Relaxed structures: Ti6Al2O

In Ti6Al2O, every Ti atom was replaced by Cr, Mn or Hf. Each began in the structure of Ti6Al2O, and the atoms and the lattice relaxed within its symmetry.

Ti6Al2O (P-3m1), relaxed in vdW-DF3-opt1 (Quantum ESPRESSO):
{"group": "P-3m1", "cell": {"a": 5.747, "c": 4.647}, "sites": [["Al", "2d", "1/3", "2/3", 0.2421], ["O", "1a", 0, 0, 0], ["Ti", "6i", 0.1692, 0.3383, 0.7375]]}

Cr6Al2O (P-3m1), relaxed in PBEsol (Quantum ESPRESSO):
{"group": "P-3m1", "cell": {"a": 5.188, "c": 4.364}, "sites": [["Al", "2d", "1/3", "2/3", 0.2475], ["Cr", "6i", 0.1775, 0.3549, 0.7412], ["O", "1a", 0, 0, 0]]}

Mn6Al2O (P-3m1), spin-polarized, relaxed in PBEsol (Quantum ESPRESSO):
{"group": "P-3m1", "cell": {"a": 5.199, "c": 4.249}, "sites": [["Al", "2d", "1/3", "2/3", 0.2447], ["Mn", "6i", 0.171, 0.3419, 0.7388], ["O", "1a", 0, 0, 0]]}

Hf6Al2O (P-3m1), relaxed in PBEsol (Quantum ESPRESSO):
{"group": "P-3m1", "cell": {"a": 6.15, "c": 4.944}, "sites": [["Al", "2d", "1/3", "2/3", 0.2484], ["Hf", "6i", 0.1711, 0.3422, 0.7414], ["O", "1a", 0, 0, 0]]}

Hf6Al2O (P-3m1), relaxed in vdW-DF3-opt1 (Quantum ESPRESSO):
{"group": "P-3m1", "cell": {"a": 6.165, "c": 4.962}, "sites": [["Al", "2d", "1/3", "2/3", 0.2478], ["Hf", "6i", 0.171, 0.3421, 0.7404], ["O", "1a", 0, 0, 0]]}

Hf6Al2O (P-3m1), held on the lattice of Ti6Al2O, relaxed in r2SCAN (VASP):
{"group": "P-3m1", "cell": {"a": 5.784, "c": 4.675}, "sites": [["Al", "2d", "1/3", "2/3", 0.2427], ["Hf", "6i", 0.1732, 0.3463, 0.7384], ["O", "1a", 0, 0, 0]]}

Hf6Al2O (P-3m1), held on the lattice of Ti6Al2O, relaxed in PBEsol (Quantum ESPRESSO):
{"group": "P-3m1", "cell": {"a": 5.737, "c": 4.634}, "sites": [["Al", "2d", "1/3", "2/3", 0.24], ["Hf", "6i", 0.1733, 0.3465, 0.7376], ["O", "1a", 0, 0, 0]]}
